Relaxed structures from a DFT study of a neutral Sb atom on As's site in clean GaAs(110)

They can include metastable forms and reference structures, such as a clean host or a free molecule. Learned potentials proposed many of the starting structures, and made any amorphous part.

A slab (As53Ga54H12Sb), relaxed in r2SCAN+rVV10 with the first 24 atoms held:
120
Lattice="11.9806 0 0 0 11.2954 0 0 0 30" pbc="T T F"
H 0 0.529 6.033
H 3.994 0.529 6.033
H 7.987 0.529 6.033
H 1.997 3.73 6
H 5.99 3.73 6
H 9.984 3.73 6
H 0 6.176 6.033
H 3.994 6.176 6.033
H 7.987 6.176 6.033
H 1.997 9.378 6
H 5.99 9.378 6
H 9.984 9.378 6
As 0 1.412 7.282
As 3.994 1.412 7.282
As 7.987 1.412 7.282
Ga 1.997 2.824 7.282
Ga 5.99 2.824 7.282
Ga 9.984 2.824 7.282
As 0 7.06 7.282
As 3.994 7.06 7.282
As 7.987 7.06 7.282
Ga 1.997 8.472 7.282
Ga 5.99 8.472 7.282
Ga 9.984 8.472 7.282
Ga 0 5.566 9.231
Ga 3.994 5.566 9.232
Ga 7.987 5.566 9.231
Ga 0 11.213 9.231
Ga 3.994 11.214 9.233
Ga 7.987 11.213 9.231
As 1.997 4.154 9.3
As 5.99 4.154 9.3
As 9.984 4.155 9.3
As 1.997 9.802 9.3
As 5.99 9.802 9.3
As 9.984 9.802 9.3
As 0 1.325 11.243
As 3.994 1.325 11.246
As 7.987 1.325 11.243
As 0 6.973 11.243
As 3.994 6.972 11.244
As 7.987 6.973 11.243
Ga 1.997 2.737 11.281
Ga 5.99 2.737 11.281
Ga 9.984 2.736 11.279
Ga 1.997 8.384 11.28
Ga 5.99 8.384 11.28
Ga 9.984 8.384 11.279
Ga 0.001 5.564 13.248
Ga 3.993 5.564 13.25
Ga 7.987 5.564 13.248
Ga 0 11.211 13.248
Ga 7.987 11.21 13.248
As 1.997 4.152 13.267
As 5.99 4.152 13.267
As 9.984 4.152 13.264
As 1.997 9.799 13.266
As 5.99 9.799 13.266
As 9.984 9.799 13.265
Ga 3.993 11.211 13.253
As 0.001 1.324 15.252
As 3.993 1.324 15.26
As 7.986 1.324 15.252
Ga 1.998 2.736 15.256
Ga 5.989 2.736 15.256
Ga 9.984 2.734 15.25
As 0.001 6.972 15.253
As 3.994 6.971 15.256
As 7.986 6.972 15.253
Ga 1.998 8.384 15.255
Ga 5.989 8.384 15.255
Ga 9.984 8.383 15.253
As 1.998 4.152 17.246
As 5.989 4.152 17.246
As 9.984 4.153 17.236
As 1.998 9.803 17.243
As 5.989 9.803 17.243
As 9.984 9.806 17.237
Ga 0 5.564 17.259
Ga 3.994 5.566 17.265
Ga 7.987 5.564 17.259
Ga 0.001 11.215 17.261
Ga 3.993 11.217 17.274
Ga 7.986 11.215 17.261
Ga 1.995 2.735 19.232
Ga 5.992 2.734 19.232
Ga 9.984 2.739 19.22
Ga 1.996 8.382 19.223
Ga 5.991 8.382 19.223
Ga 9.984 8.389 19.219
As 3.994 1.314 19.295
As 7.989 1.315 19.272
As 11.979 1.315 19.272
As 3.994 6.958 19.279
As 7.99 6.966 19.263
As 11.978 6.966 19.263
As 1.987 4.175 21.228
As 6 4.175 21.228
As 9.984 4.179 21.217
As 1.991 9.813 21.225
As 5.996 9.813 21.224
As 9.984 9.815 21.224
Ga 3.994 5.587 21.345
Ga 7.99 5.602 21.324
Ga 11.978 5.602 21.323
Ga 3.994 11.222 21.35
Ga 7.99 11.241 21.333
Ga 11.978 11.241 21.333
Ga 9.984 2.346 22.779
Ga 1.995 7.986 22.803
Ga 5.993 7.986 22.803
Ga 9.984 7.989 22.803
Ga 1.918 2.395 22.854
Ga 6.069 2.395 22.854
As 8.026 1.156 23.485
As 11.942 1.156 23.485
As 3.994 6.808 23.491
As 7.989 6.801 23.482
As 11.979 6.801 23.482
Sb 3.994 1.118 23.743

A slab (As53Ga54H12Sb), relaxed in r2SCAN+rVV10 with the first 24 atoms held:
120
Lattice="11.9806 0 0 0 11.2954 0 0 0 30" pbc="T T F"
H 0 0.529 6.033
H 3.994 0.529 6.033
H 7.987 0.529 6.033
H 1.997 3.73 6
H 5.99 3.73 6
H 9.984 3.73 6
H 0 6.176 6.033
H 3.994 6.176 6.033
H 7.987 6.176 6.033
H 1.997 9.378 6
H 5.99 9.378 6
H 9.984 9.378 6
As 0 1.412 7.282
As 3.994 1.412 7.282
As 7.987 1.412 7.282
Ga 1.997 2.824 7.282
Ga 5.99 2.824 7.282
Ga 9.984 2.824 7.282
As 0 7.06 7.282
As 3.994 7.06 7.282
As 7.987 7.06 7.282
Ga 1.997 8.472 7.282
Ga 5.99 8.472 7.282
Ga 9.984 8.472 7.282
Ga 0 5.565 9.231
Ga 3.993 5.566 9.233
Ga 7.987 5.566 9.233
Ga 0 11.214 9.231
Ga 3.994 11.213 9.231
Ga 7.987 11.213 9.231
As 1.997 4.154 9.301
As 5.99 4.155 9.299
As 9.984 4.154 9.301
As 1.997 9.802 9.299
As 5.99 9.802 9.3
As 9.984 9.802 9.299
As 0 1.326 11.243
As 3.994 1.324 11.244
As 7.986 1.324 11.244
As 0 6.971 11.244
As 3.994 6.973 11.246
As 7.987 6.973 11.246
Ga 1.998 2.736 11.281
Ga 5.99 2.737 11.277
Ga 9.983 2.736 11.281
Ga 1.996 8.384 11.278
Ga 5.99 8.385 11.281
Ga 9.984 8.384 11.278
Ga 0 5.559 13.248
Ga 0 11.212 13.248
As 1.999 4.152 13.267
As 5.99 4.153 13.26
As 9.981 4.152 13.267
Ga 3.994 5.566 13.253
Ga 7.986 5.566 13.253
As 1.996 9.799 13.263
As 5.99 9.799 13.268
As 9.984 9.799 13.263
Ga 3.994 11.211 13.25
Ga 7.987 11.211 13.25
As 0 1.334 15.248
Ga 5.99 2.739 15.248
Ga 1.993 8.379 15.247
Ga 9.988 8.379 15.248
As 3.995 1.323 15.256
As 7.986 1.323 15.256
Ga 2.001 2.738 15.257
Ga 9.98 2.738 15.257
As 0 6.964 15.252
As 3.994 6.971 15.263
As 7.987 6.971 15.263
Ga 5.99 8.383 15.258
As 1.998 4.156 17.248
As 5.99 4.151 17.238
As 9.983 4.156 17.248
As 1.982 9.804 17.227
As 5.99 9.8 17.246
As 9.999 9.804 17.227
Ga 0 5.566 17.266
Ga 3.993 5.566 17.276
Ga 7.988 5.565 17.276
Ga 0 11.233 17.257
Ga 3.983 11.201 17.258
Ga 7.998 11.201 17.258
Ga 5.99 2.68 19.18
Ga 2.003 2.752 19.239
Ga 9.978 2.752 19.239
Ga 1.98 8.391 19.207
Ga 5.99 8.383 19.232
Ga 10 8.391 19.207
As 0 1.335 19.272
As 3.979 1.298 19.268
As 8.002 1.298 19.268
As 0 6.949 19.283
As 3.977 6.981 19.28
As 8.003 6.981 19.28
As 1.983 9.822 21.205
As 5.99 9.819 21.226
As 9.998 9.822 21.205
As 1.987 4.17 21.262
Sb 5.991 4.156 21.339
As 9.994 4.171 21.262
Ga 3.985 11.224 21.33
Ga 7.996 11.224 21.33
Ga 0 11.256 21.323
Ga 0 5.588 21.362
Ga 3.899 5.688 21.387
Ga 8.083 5.688 21.387
Ga 2.005 2.327 22.834
Ga 9.975 2.327 22.834
Ga 1.98 8.045 22.833
Ga 5.99 8.024 22.839
Ga 10.002 8.045 22.833
Ga 5.99 2.168 22.983
As 3.934 1.037 23.539
As 8.047 1.037 23.539
As 0 1.143 23.489
As 0 6.827 23.5
As 3.967 6.886 23.545
As 8.014 6.886 23.545

A slab (As53Ga54H12Sb), relaxed in r2SCAN+rVV10 with the first 24 atoms held:
120
Lattice="11.9806 0 0 0 11.2954 0 0 0 30" pbc="T T F"
H 0 0.529 6.033
H 3.994 0.529 6.033
H 7.987 0.529 6.033
H 1.997 3.73 6
H 5.99 3.73 6
H 9.984 3.73 6
H 0 6.176 6.033
H 3.994 6.176 6.033
H 7.987 6.176 6.033
H 1.997 9.378 6
H 5.99 9.378 6
H 9.984 9.378 6
As 0 1.412 7.282
As 3.994 1.412 7.282
As 7.987 1.412 7.282
Ga 1.997 2.824 7.282
Ga 5.99 2.824 7.282
Ga 9.984 2.824 7.282
As 0 7.06 7.282
As 3.994 7.06 7.282
As 7.987 7.06 7.282
Ga 1.997 8.472 7.282
Ga 5.99 8.472 7.282
Ga 9.984 8.472 7.282
Ga -0.001 5.566 9.232
Ga 3.994 5.567 9.233
Ga 7.988 5.567 9.232
Ga 0.001 11.213 9.231
Ga 3.994 11.211 9.226
Ga 7.986 11.212 9.232
As 1.997 4.156 9.3
As 5.991 4.156 9.3
As 9.984 4.154 9.301
As 1.997 9.8 9.301
As 5.99 9.8 9.301
As 9.984 9.802 9.3
As 0.003 1.325 11.243
As 3.994 1.327 11.231
As 7.984 1.325 11.243
As -0.001 6.972 11.245
As 3.993 6.972 11.248
As 7.988 6.972 11.245
Ga 1.997 2.739 11.28
Ga 5.99 2.739 11.28
Ga 9.984 2.731 11.278
Ga 1.996 8.384 11.283
Ga 5.991 8.384 11.283
Ga 9.984 8.386 11.282
Ga 7.992 5.557 13.247
Ga 11.975 5.557 13.247
Ga 3.993 11.214 13.231
As 1.996 4.15 13.271
As 5.991 4.15 13.271
As 9.984 4.142 13.265
Ga 3.994 5.561 13.254
As 1.997 9.799 13.269
As 5.99 9.8 13.269
As 9.984 9.81 13.263
Ga 0.003 11.216 13.251
Ga 7.984 11.216 13.251
As 3.993 1.325 15.231
As 8.004 6.972 15.244
As 11.964 6.972 15.244
Ga 1.984 8.366 15.249
Ga 6.003 8.366 15.249
As 7.988 1.326 15.261
As 11.979 1.326 15.261
Ga 1.994 2.738 15.265
Ga 5.993 2.738 15.265
Ga 9.984 2.742 15.265
As 3.994 6.97 15.258
Ga 9.984 8.401 15.252
As 1.979 4.183 17.24
As 6.008 4.183 17.24
As 1.979 9.774 17.236
As 6.008 9.774 17.236
Ga 3.993 11.14 17.173
As 9.984 4.161 17.256
Ga 3.994 5.574 17.276
Ga 7.999 5.592 17.266
Ga 11.969 5.592 17.266
As 9.984 9.806 17.252
Ga 0.002 11.219 17.27
Ga 7.985 11.219 17.27
Ga 9.984 2.736 19.239
Ga 1.899 2.815 19.246
Ga 6.088 2.815 19.246
Ga 9.984 8.394 19.242
Sb 3.994 1.298 19.316
As 8.007 1.313 19.29
As 11.961 1.313 19.29
As -0.001 6.971 19.297
As 3.994 6.966 19.291
As 7.988 6.971 19.297
Ga 2.001 8.392 19.251
Ga 5.986 8.392 19.251
As 9.984 4.175 21.241
As 9.984 9.822 21.249
As 1.977 4.198 21.27
As 6.011 4.198 21.27
As 1.984 9.788 21.289
As 6.004 9.788 21.289
Ga 3.994 5.595 21.352
Ga 8.003 5.613 21.374
Ga 11.965 5.613 21.374
Ga 0.003 11.241 21.36
Ga 7.985 11.241 21.36
Ga 3.994 11.166 21.514
Ga 5.988 2.35 22.834
Ga 9.984 2.349 22.82
Ga 1.999 2.35 22.834
Ga 9.984 8.009 22.847
Ga 1.977 7.954 22.856
Ga 6.01 7.954 22.856
As -0.001 1.165 23.505
As 7.988 1.165 23.505
As 3.994 6.784 23.516
As 8.014 6.795 23.541
As 11.954 6.795 23.541
As 3.994 1.199 23.595

A slab (As53Ga54H12Sb), relaxed in r2SCAN+rVV10 with the first 24 atoms held:
120
Lattice="11.9806 0 0 0 11.2954 0 0 0 30" pbc="T T F"
H 0 0.529 6.033
H 3.994 0.529 6.033
H 7.987 0.529 6.033
H 1.997 3.73 6
H 5.99 3.73 6
H 9.984 3.73 6
H 0 6.176 6.033
H 3.994 6.176 6.033
H 7.987 6.176 6.033
H 1.997 9.378 6
H 5.99 9.378 6
H 9.984 9.378 6
As 0 1.412 7.282
As 3.994 1.412 7.282
As 7.987 1.412 7.282
Ga 1.997 2.824 7.282
Ga 5.99 2.824 7.282
Ga 9.984 2.824 7.282
As 0 7.06 7.282
As 3.994 7.06 7.282
As 7.987 7.06 7.282
Ga 1.997 8.472 7.282
Ga 5.99 8.472 7.282
Ga 9.984 8.472 7.282
Ga 0 5.562 9.23
Ga 3.993 5.568 9.233
Ga 7.988 5.568 9.233
Ga 0 11.214 9.233
Ga 3.993 11.213 9.233
Ga 7.988 11.213 9.233
As 1.999 4.155 9.3
As 5.99 4.158 9.291
As 9.982 4.155 9.3
As 1.996 9.801 9.301
As 5.99 9.801 9.302
As 9.985 9.801 9.301
As 0 1.335 11.241
As 3.994 1.325 11.246
As 7.987 1.325 11.246
As 0 6.963 11.244
As 3.993 6.972 11.249
As 7.988 6.972 11.249
Ga 2 2.741 11.282
Ga 5.99 2.739 11.263
Ga 9.981 2.741 11.282
Ga 1.991 8.378 11.279
Ga 5.99 8.383 11.284
Ga 9.989 8.378 11.279
As 5.99 4.151 13.244
Ga 0 11.23 13.248
Ga 3.981 11.194 13.242
Ga 8 11.194 13.242
As 1.996 4.153 13.273
As 9.985 4.153 13.273
Ga 0 5.568 13.261
Ga 3.99 5.565 13.26
Ga 7.99 5.565 13.26
As 1.98 9.801 13.257
As 5.99 9.798 13.271
As 10.001 9.801 13.257
As 3.975 1.295 15.248
As 8.006 1.295 15.248
Ga 5.99 2.659 15.166
As 0 1.33 15.267
Ga 1.999 2.741 15.264
Ga 9.981 2.741 15.264
As 0 6.976 15.269
As 3.975 7.002 15.251
As 8.006 7.002 15.251
Ga 1.983 8.408 15.256
Ga 5.99 8.391 15.269
Ga 9.998 8.408 15.256
Sb 5.99 4.149 17.273
As 1.978 4.155 17.261
As 10.003 4.155 17.261
Ga 0 5.568 17.281
Ga 3.894 5.651 17.284
Ga 8.086 5.651 17.284
As 1.993 9.808 17.264
As 5.99 9.805 17.262
As 9.988 9.808 17.264
Ga 0 11.226 17.283
Ga 3.994 11.217 17.285
Ga 7.987 11.217 17.285
As 0 1.32 19.302
As 3.973 1.283 19.327
As 8.007 1.283 19.327
Ga 2 2.741 19.252
Ga 9.981 2.741 19.252
As 0 6.967 19.295
As 3.974 6.997 19.316
As 8.007 6.997 19.316
Ga 1.981 8.411 19.267
Ga 5.99 8.395 19.252
Ga 9.999 8.411 19.267
Ga 5.99 2.659 19.378
As 1.998 4.174 21.253
As 5.99 4.174 21.317
As 9.983 4.174 21.253
As 1.976 9.815 21.285
As 5.99 9.819 21.264
As 10.005 9.815 21.285
Ga 0 5.594 21.356
Ga 3.989 5.597 21.363
Ga 7.992 5.597 21.364
Ga 3.977 11.218 21.387
Ga 8.004 11.218 21.387
Ga 0 11.259 21.379
Ga 1.999 2.353 22.839
Ga 9.982 2.353 22.839
Ga 1.986 7.976 22.847
Ga 5.99 7.986 22.836
Ga 9.995 7.976 22.847
Ga 5.99 2.34 22.875
As 0 1.179 23.526
As 3.985 1.155 23.526
As 7.996 1.155 23.526
As 0 6.776 23.525
As 3.992 6.804 23.518
As 7.988 6.804 23.518

A slab (As53Ga54H12Sb), relaxed in r2SCAN+rVV10 with the first 24 atoms held:
120
Lattice="11.9806 0 0 0 11.2954 0 0 0 30" pbc="T T F"
H 0 0.529 6.033
H 3.994 0.529 6.033
H 7.987 0.529 6.033
H 1.997 3.73 6
H 5.99 3.73 6
H 9.984 3.73 6
H 0 6.176 6.033
H 3.994 6.176 6.033
H 7.987 6.176 6.033
H 1.997 9.378 6
H 5.99 9.378 6
H 9.984 9.378 6
As 0 1.412 7.282
As 3.994 1.412 7.282
As 7.987 1.412 7.282
Ga 1.997 2.824 7.282
Ga 5.99 2.824 7.282
Ga 9.984 2.824 7.282
As 0 7.06 7.282
As 3.994 7.06 7.282
As 7.987 7.06 7.282
Ga 1.997 8.472 7.282
Ga 5.99 8.472 7.282
Ga 9.984 8.472 7.282
Ga 0 5.572 9.239
Ga 3.989 5.569 9.239
Ga 7.992 5.569 9.239
Ga 0 11.227 9.235
Ga 3.982 11.2 9.224
Ga 7.999 11.2 9.224
As 1.995 4.155 9.304
As 5.99 4.157 9.287
As 9.986 4.155 9.304
As 1.982 9.805 9.294
As 5.99 9.802 9.302
As 9.998 9.805 9.294
As 3.975 1.297 11.238
As 8.006 1.297 11.238
Ga 5.99 2.662 11.198
As 3.974 7.003 11.238
As 8.006 7.003 11.239
As 0 1.331 11.257
Ga 1.999 2.743 11.289
Ga 9.982 2.743 11.289
As 0 6.975 11.258
Ga 1.983 8.407 11.283
Ga 5.99 8.392 11.291
Ga 9.998 8.407 11.283
As 1.977 4.152 13.286
Sb 5.99 4.151 13.298
As 10.003 4.152 13.286
Ga 0 5.565 13.269
Ga 3.893 5.648 13.269
Ga 8.087 5.648 13.269
As 1.992 9.804 13.287
As 5.99 9.8 13.284
As 9.988 9.804 13.287
Ga 0 11.222 13.269
Ga 3.994 11.211 13.27
Ga 7.987 11.211 13.27
As 0 1.329 15.281
As 3.975 1.294 15.303
As 8.005 1.294 15.303
Ga 1.999 2.74 15.284
Ga 9.981 2.74 15.284
As 0 6.976 15.279
As 3.973 7.003 15.299
As 8.007 7.003 15.299
Ga 1.982 8.409 15.297
Ga 5.99 8.391 15.28
Ga 9.998 8.409 15.296
Ga 5.99 2.658 15.4
As 1.996 4.155 17.274
As 5.99 4.153 17.319
As 9.984 4.155 17.274
Ga 0 5.57 17.29
Ga 3.991 5.568 17.293
Ga 7.99 5.568 17.293
As 1.979 9.803 17.295
As 5.99 9.8 17.277
As 10.001 9.803 17.295
Ga 0 11.233 17.305
Ga 3.981 11.197 17.312
Ga 8 11.197 17.313
As 0 1.327 19.315
As 3.994 1.315 19.314
As 7.987 1.315 19.314
Ga 2 2.743 19.264
Ga 5.99 2.742 19.3
Ga 9.981 2.743 19.264
As 0 6.949 19.314
As 3.993 6.959 19.31
As 7.988 6.959 19.31
Ga 1.99 8.376 19.269
Ga 5.99 8.381 19.26
Ga 9.99 8.376 19.269
As 2 4.168 21.271
As 5.99 4.17 21.301
As 9.981 4.168 21.272
As 1.995 9.816 21.267
As 5.99 9.818 21.262
As 9.986 9.816 21.267
Ga 0 5.584 21.376
Ga 3.994 5.593 21.377
Ga 7.988 5.593 21.377
Ga 0 11.241 21.369
Ga 3.992 11.237 21.372
Ga 7.989 11.237 21.372
Ga 1.998 2.335 22.844
Ga 9.982 2.335 22.844
Ga 1.995 7.989 22.844
Ga 5.99 7.992 22.841
Ga 9.986 7.989 22.844
Ga 5.99 2.332 22.862
As 3.99 1.145 23.528
As 7.99 1.145 23.528
As 0 1.153 23.523
As 0 6.801 23.525
As 3.993 6.81 23.526
As 7.987 6.81 23.526
